Relaxed structures: Pm-3m CsPbCl3(100) on P63/mmc WSe2(0001)

3 cells of CsPbCl3(100) on 10 of WSe2(0001), with [010] along [1-100]; the film is strained by +1.6% and −2.2% in the plane and +0.3% along its normal. The learned potential PET-MAD placed the film on the substrate, for up to three pairs of terminations. DFT then relaxed up to 6 Å on each side of the interface, with the rest of the substrate held and the rest of the film rigid, and the same atoms of each slab alone.

The interface (36 Cl, 12 Cs, 12 Pb, 80 Se and 40 W atoms), relaxed in r2SCAN+rVV10:
180
Lattice="0 5.7146 0 -16.4966 0 0 0 0 60.48" pbc="T T F"
Se -14.841 0.946 7.235
Se -11.541 0.946 7.235
Se -8.242 0.946 7.235
Se -4.942 0.946 7.235
Se -1.643 0.946 7.235
Se -16.49 3.803 7.235
Se -13.191 3.803 7.235
Se -9.892 3.803 7.235
Se -6.592 3.803 7.235
Se -3.293 3.803 7.235
W -16.493 1.898 8.898
W -13.194 1.898 8.898
W -9.894 1.898 8.898
W -6.595 1.898 8.898
W -3.296 1.898 8.898
W -14.843 4.755 8.898
W -11.544 4.755 8.898
W -8.245 4.755 8.898
W -4.945 4.755 8.898
W -1.646 4.755 8.898
Se -14.843 0.945 10.559
Se -11.544 0.945 10.559
Se -8.245 0.945 10.559
Se -4.945 0.945 10.559
Se -1.646 0.945 10.559
Se -16.493 3.803 10.559
Se -13.193 3.803 10.559
Se -9.894 3.803 10.559
Se -6.595 3.803 10.559
Se -3.296 3.803 10.559
Se -13.197 1.905 13.875
Se -9.898 1.905 13.875
Se -6.599 1.905 13.875
Se -3.299 1.905 13.875
Se 0 1.905 13.875
Se -14.847 4.762 13.875
Se -11.548 4.762 13.875
Se -8.248 4.762 13.875
Se -4.949 4.762 13.875
Se -1.65 4.762 13.875
W -14.847 0.952 15.541
W -11.548 0.952 15.541
W -8.248 0.952 15.541
W -4.949 0.952 15.541
W -1.65 0.952 15.541
W -13.197 3.81 15.541
W -9.898 3.81 15.541
W -6.599 3.81 15.541
W -3.299 3.81 15.541
W 0 3.81 15.541
Se -13.197 1.905 17.207
Se -9.898 1.905 17.207
Se -6.599 1.905 17.207
Se -3.299 1.905 17.207
Se 0 1.905 17.207
Se -14.847 4.762 17.207
Se -11.548 4.762 17.207
Se -8.248 4.762 17.207
Se -4.949 4.762 17.207
Se -1.65 4.762 17.207
Se -14.847 0.952 20.416
Se -11.548 0.952 20.416
Se -8.248 0.952 20.416
Se -4.949 0.952 20.416
Se -1.65 0.952 20.416
Se -13.197 3.81 20.416
Se -9.898 3.81 20.416
Se -6.599 3.81 20.416
Se -3.299 3.81 20.416
Se 0 3.81 20.416
W -13.197 1.905 22.083
W -9.898 1.905 22.083
W -6.599 1.905 22.083
W -3.299 1.905 22.083
W 0 1.905 22.083
W -14.847 4.762 22.083
W -11.548 4.762 22.083
W -8.248 4.762 22.083
W -4.949 4.762 22.083
W -1.65 4.762 22.083
Se -14.847 0.952 23.749
Se -11.548 0.952 23.749
Se -8.248 0.952 23.749
Se -4.949 0.952 23.749
Se -1.65 0.952 23.749
Se -13.197 3.81 23.749
Se -9.898 3.81 23.749
Se -6.599 3.81 23.749
Se -3.299 3.81 23.749
Se 0 3.81 23.749
Se -13.198 1.935 27.041
Se -9.898 1.932 27.045
Se -6.599 1.932 27.04
Se -3.299 1.935 27.045
Se -0.001 1.936 27.043
Se -14.847 4.792 27.048
Se -11.549 4.792 27.041
Se -8.246 4.791 27.042
Se -4.951 4.791 27.046
Se -1.649 4.794 27.041
W -14.846 0.99 28.71
W -11.554 0.98 28.709
W -8.243 0.981 28.71
W -4.954 0.985 28.711
W -1.647 0.98 28.71
W -13.191 3.835 28.711
W -9.899 3.844 28.706
W -6.601 3.83 28.71
W -3.296 3.843 28.709
W -0.006 3.839 28.711
Se -13.199 1.933 30.383
Se -9.9 1.934 30.363
Se -6.599 1.931 30.386
Se -3.297 1.935 30.369
Se 0 1.935 30.379
Se -14.844 4.795 30.363
Se -11.546 4.793 30.38
Se -8.246 4.79 30.375
Se -4.955 4.791 30.369
Se -1.651 4.795 30.383
Pb -15.09 3.314 33.496
Pb -4.086 3.394 33.493
Pb -9.591 3.456 33.487
Cl -15.089 0.481 33.826
Cl -4.09 0.532 33.826
Cl -9.583 0.573 33.828
Cl -1.339 3.344 33.948
Cl -12.342 3.388 33.929
Cl -6.838 3.457 33.909
Cs -12.334 0.533 36.218
Cs -1.338 0.513 36.225
Cs -6.835 0.579 36.213
Cl -15.081 3.347 36.186
Cl -9.583 3.421 36.176
Cl -4.107 3.386 36.182
Cl -15.086 0.54 39.017
Cl -9.587 0.54 39.017
Cl -4.088 0.54 39.017
Pb -15.086 3.398 39.017
Cl -12.336 3.398 39.017
Pb -9.587 3.398 39.017
Cl -6.838 3.398 39.017
Pb -4.088 3.398 39.017
Cl -1.339 3.398 39.017
Cs -12.336 0.54 41.84
Cs -6.838 0.54 41.84
Cs -1.339 0.54 41.84
Cl -15.086 3.398 41.84
Cl -9.587 3.398 41.84
Cl -4.088 3.398 41.84
Cl -15.086 0.54 44.662
Cl -9.587 0.54 44.662
Cl -4.088 0.54 44.662
Pb -15.086 3.398 44.662
Cl -12.336 3.398 44.662
Pb -9.587 3.398 44.662
Cl -6.838 3.398 44.662
Pb -4.088 3.398 44.662
Cl -1.339 3.398 44.662
Cs -12.336 0.54 47.484
Cs -6.838 0.54 47.484
Cs -1.339 0.54 47.484
Cl -15.086 3.398 47.484
Cl -9.587 3.398 47.484
Cl -4.088 3.398 47.484
Cl -15.097 0.545 50.281
Cl -9.598 0.545 50.281
Cl -4.1 0.545 50.281
Cl -12.345 3.378 50.279
Cl -6.846 3.378 50.279
Cl -1.347 3.378 50.279
Pb -15.096 3.403 50.414
Pb -9.597 3.403 50.414
Pb -4.098 3.403 50.414
Cs -12.343 0.539 52.651
Cs -6.844 0.539 52.651
Cs -1.345 0.539 52.651
Cl -15.123 3.386 53.188
Cl -9.624 3.386 53.188
Cl -4.125 3.386 53.188

The strained slab of Pm-3m CsPbCl3(100) alone (36 Cl, 12 Cs and 12 Pb atoms), relaxed in r2SCAN+rVV10:
60
Lattice="0 5.7146 0 -16.4966 0 0 0 0 33.6" pbc="T T F"
Pb -15.089 3.399 6.965
Pb -9.588 3.415 6.965
Pb -4.089 3.409 6.966
Cl -15.088 0.546 7.301
Cl -9.587 0.537 7.3
Cl -4.087 0.534 7.301
Cl -12.337 3.403 7.409
Cl -6.837 3.408 7.411
Cl -1.339 3.403 7.421
Cl -15.082 3.402 9.634
Cl -9.589 3.393 9.633
Cl -4.093 3.388 9.634
Cs -12.335 0.547 9.668
Cs -6.829 0.565 9.668
Cs -1.331 0.551 9.676
Cl -15.081 0.558 12.496
Cl -9.583 0.558 12.496
Cl -4.084 0.558 12.496
Pb -15.082 3.416 12.496
Cl -12.332 3.416 12.496
Pb -9.583 3.416 12.496
Cl -6.833 3.416 12.496
Pb -4.084 3.416 12.496
Cl -1.334 3.416 12.496
Cs -12.332 0.558 15.318
Cs -6.833 0.558 15.318
Cs -1.334 0.558 15.318
Cl -15.082 3.416 15.318
Cl -9.583 3.416 15.318
Cl -4.084 3.416 15.318
Cl -15.081 0.558 18.14
Cl -9.583 0.558 18.14
Cl -4.084 0.558 18.14
Pb -15.082 3.416 18.14
Cl -12.332 3.416 18.14
Pb -9.583 3.416 18.14
Cl -6.833 3.416 18.14
Pb -4.084 3.416 18.14
Cl -1.334 3.416 18.14
Cs -12.332 0.558 20.962
Cs -6.833 0.558 20.962
Cs -1.334 0.558 20.962
Cl -15.082 3.416 20.962
Cl -9.583 3.416 20.962
Cl -4.084 3.416 20.962
Cl -15.093 0.563 23.759
Cl -9.594 0.563 23.759
Cl -4.095 0.563 23.759
Cl -12.341 3.396 23.757
Cl -6.842 3.396 23.757
Cl -1.343 3.396 23.757
Pb -15.091 3.421 23.892
Pb -9.592 3.421 23.892
Pb -4.093 3.421 23.892
Cs -12.338 0.557 26.129
Cs -6.839 0.557 26.129
Cs -1.341 0.557 26.129
Cl -15.119 3.404 26.666
Cl -9.62 3.404 26.666
Cl -4.121 3.404 26.666

The interface (36 Cl, 12 Cs, 12 Pb, 80 Se and 40 W atoms), relaxed in r2SCAN+rVV10:
180
Lattice="0 5.7146 0 -16.4966 0 0 0 0 60.48" pbc="T T F"
Se -14.841 0.946 7.22
Se -11.541 0.946 7.22
Se -8.242 0.946 7.22
Se -4.942 0.946 7.22
Se -1.643 0.946 7.22
Se -16.49 3.803 7.22
Se -13.191 3.803 7.22
Se -9.892 3.803 7.22
Se -6.592 3.803 7.22
Se -3.293 3.803 7.22
W -16.493 1.898 8.884
W -13.194 1.898 8.884
W -9.894 1.898 8.884
W -6.595 1.898 8.884
W -3.296 1.898 8.884
W -14.843 4.755 8.884
W -11.544 4.755 8.884
W -8.245 4.755 8.884
W -4.945 4.755 8.884
W -1.646 4.755 8.884
Se -14.843 0.945 10.544
Se -11.544 0.945 10.544
Se -8.245 0.945 10.544
Se -4.945 0.945 10.544
Se -1.646 0.945 10.544
Se -16.493 3.803 10.544
Se -13.193 3.803 10.544
Se -9.894 3.803 10.544
Se -6.595 3.803 10.544
Se -3.296 3.803 10.544
Se -13.197 1.905 13.86
Se -9.898 1.905 13.86
Se -6.599 1.905 13.86
Se -3.299 1.905 13.86
Se 0 1.905 13.86
Se -14.847 4.762 13.86
Se -11.548 4.762 13.86
Se -8.248 4.762 13.86
Se -4.949 4.762 13.86
Se -1.65 4.762 13.86
W -14.847 0.952 15.527
W -11.548 0.952 15.527
W -8.248 0.952 15.527
W -4.949 0.952 15.527
W -1.65 0.952 15.527
W -13.197 3.81 15.527
W -9.898 3.81 15.527
W -6.599 3.81 15.527
W -3.299 3.81 15.527
W 0 3.81 15.527
Se -13.197 1.905 17.193
Se -9.898 1.905 17.193
Se -6.599 1.905 17.193
Se -3.299 1.905 17.193
Se 0 1.905 17.193
Se -14.847 4.762 17.193
Se -11.548 4.762 17.193
Se -8.248 4.762 17.193
Se -4.949 4.762 17.193
Se -1.65 4.762 17.193
Se -14.847 0.952 20.402
Se -11.548 0.952 20.402
Se -8.248 0.952 20.402
Se -4.949 0.952 20.402
Se -1.65 0.952 20.402
Se -13.197 3.81 20.402
Se -9.898 3.81 20.402
Se -6.599 3.81 20.402
Se -3.299 3.81 20.402
Se 0 3.81 20.402
W -13.197 1.905 22.068
W -9.898 1.905 22.068
W -6.599 1.905 22.068
W -3.299 1.905 22.068
W 0 1.905 22.068
W -14.847 4.762 22.068
W -11.548 4.762 22.068
W -8.248 4.762 22.068
W -4.949 4.762 22.068
W -1.65 4.762 22.068
Se -14.847 0.952 23.734
Se -11.548 0.952 23.734
Se -8.248 0.952 23.734
Se -4.949 0.952 23.734
Se -1.65 0.952 23.734
Se -13.197 3.81 23.734
Se -9.898 3.81 23.734
Se -6.599 3.81 23.734
Se -3.299 3.81 23.734
Se 0 3.81 23.734
Se -13.214 1.899 27.019
Se -9.913 1.896 27.026
Se -6.612 1.899 27.02
Se -3.313 1.892 27.024
Se -0.017 1.892 27.023
Se -14.863 4.758 27.02
Se -11.563 4.759 27.02
Se -8.263 4.759 27.021
Se -4.963 4.757 27.021
Se -1.665 4.755 27.018
W -14.86 0.948 28.69
W -11.569 0.947 28.691
W -8.258 0.947 28.691
W -4.966 0.948 28.691
W -1.665 0.939 28.695
W -13.213 3.803 28.684
W -9.913 3.806 28.685
W -6.613 3.803 28.685
W -3.312 3.8 28.683
W -0.018 3.8 28.682
Se -9.914 1.895 30.35
Se -13.216 1.907 30.355
Se -6.611 1.907 30.356
Se -3.315 1.897 30.355
Se -0.015 1.897 30.355
Se -1.665 4.745 30.354
Se -14.866 4.753 30.351
Se -11.566 4.755 30.351
Se -8.261 4.755 30.352
Se -4.961 4.753 30.351
Cl -6.651 0.249 33.488
Cl -13.186 0.256 33.487
Cl -1.666 0.641 33.488
Cs -9.928 3.585 33.775
Cs -15.467 3.216 34.021
Cs -4.379 3.207 34.024
Cl -9.92 0.7 35.609
Pb -12.671 0.437 36.198
Pb -7.17 0.434 36.198
Pb -1.671 0.456 36.265
Cl -12.596 3.307 36.31
Cl -7.249 3.305 36.312
Cl -1.673 3.304 36.407
Cl -15.403 0.486 36.586
Cl -4.436 0.486 36.585
Cl -12.668 0.429 39.119
Cl -7.169 0.429 39.119
Cl -1.67 0.429 39.119
Cs -15.417 3.287 39.119
Cs -9.918 3.287 39.119
Cs -4.42 3.287 39.119
Cl -15.417 0.429 41.941
Pb -12.668 0.429 41.941
Cl -9.918 0.429 41.941
Pb -7.169 0.429 41.941
Cl -4.42 0.429 41.941
Pb -1.67 0.429 41.941
Cl -12.668 3.287 41.941
Cl -7.169 3.287 41.941
Cl -1.67 3.287 41.941
Cl -12.668 0.429 44.763
Cl -7.169 0.429 44.763
Cl -1.67 0.429 44.763
Cs -15.417 3.287 44.763
Cs -9.918 3.287 44.763
Cs -4.42 3.287 44.763
Cl -15.417 0.429 47.585
Pb -12.668 0.429 47.585
Cl -9.918 0.429 47.585
Pb -7.169 0.429 47.585
Cl -4.42 0.429 47.585
Pb -1.67 0.429 47.585
Cl -12.668 3.287 47.585
Cl -7.169 3.287 47.585
Cl -1.67 3.287 47.585
Cs -15.42 3.279 50.389
Cs -9.921 3.279 50.389
Cs -4.422 3.279 50.389
Cl -12.671 0.419 50.46
Cl -7.172 0.419 50.46
Cl -1.673 0.419 50.46
Cl -15.429 0.416 52.674
Cl -9.93 0.416 52.674
Cl -4.431 0.416 52.674
Cl -12.675 3.276 52.788
Cl -7.176 3.276 52.788
Cl -1.677 3.276 52.788
Pb -12.682 0.423 53.146
Pb -7.183 0.423 53.146
Pb -1.684 0.423 53.146

The strained slab of Pm-3m CsPbCl3(100) alone (36 Cl, 12 Cs and 12 Pb atoms), relaxed in r2SCAN+rVV10:
60
Lattice="0 5.7146 0 -16.4966 0 0 0 0 33.6" pbc="T T F"
Cl -13.102 0.372 6.962
Cl -6.752 0.375 6.959
Cl -1.701 0.517 6.974
Cs -9.896 3.423 7.298
Cs -15.44 3.258 7.538
Cs -4.374 3.274 7.53
Cl -9.914 0.554 9.161
Pb -12.667 0.439 9.693
Pb -7.161 0.444 9.693
Pb -1.668 0.45 9.749
Cl -12.57 3.301 9.777
Cl -7.257 3.307 9.781
Cl -1.665 3.304 9.882
Cl -15.399 0.46 10.038
Cl -4.427 0.465 10.042
Cl -12.655 0.431 12.635
Cl -7.156 0.431 12.635
Cl -1.658 0.431 12.635
Cs -15.405 3.289 12.635
Cs -9.906 3.289 12.635
Cs -4.407 3.289 12.635
Cl -15.405 0.431 15.457
Pb -12.655 0.431 15.457
Cl -9.906 0.431 15.457
Pb -7.156 0.431 15.457
Cl -4.407 0.431 15.457
Pb -1.658 0.431 15.457
Cl -12.655 3.289 15.457
Cl -7.156 3.289 15.457
Cl -1.658 3.289 15.457
Cl -12.655 0.431 18.279
Cl -7.156 0.431 18.279
Cl -1.658 0.431 18.279
Cs -15.405 3.289 18.279
Cs -9.906 3.289 18.279
Cs -4.407 3.289 18.279
Cl -15.405 0.431 21.102
Pb -12.655 0.431 21.102
Cl -9.906 0.431 21.102
Pb -7.156 0.431 21.102
Cl -4.407 0.431 21.102
Pb -1.658 0.431 21.102
Cl -12.655 3.289 21.102
Cl -7.156 3.289 21.102
Cl -1.658 3.289 21.102
Cs -15.407 3.281 23.906
Cs -9.908 3.281 23.906
Cs -4.409 3.281 23.906
Cl -12.659 0.421 23.976
Cl -7.16 0.421 23.976
Cl -1.661 0.421 23.976
Cl -15.416 0.418 26.191
Cl -9.917 0.418 26.191
Cl -4.418 0.418 26.191
Cl -12.662 3.279 26.305
Cl -7.164 3.279 26.305
Cl -1.665 3.279 26.305
Pb -12.669 0.426 26.663
Pb -7.17 0.426 26.663
Pb -1.671 0.426 26.663
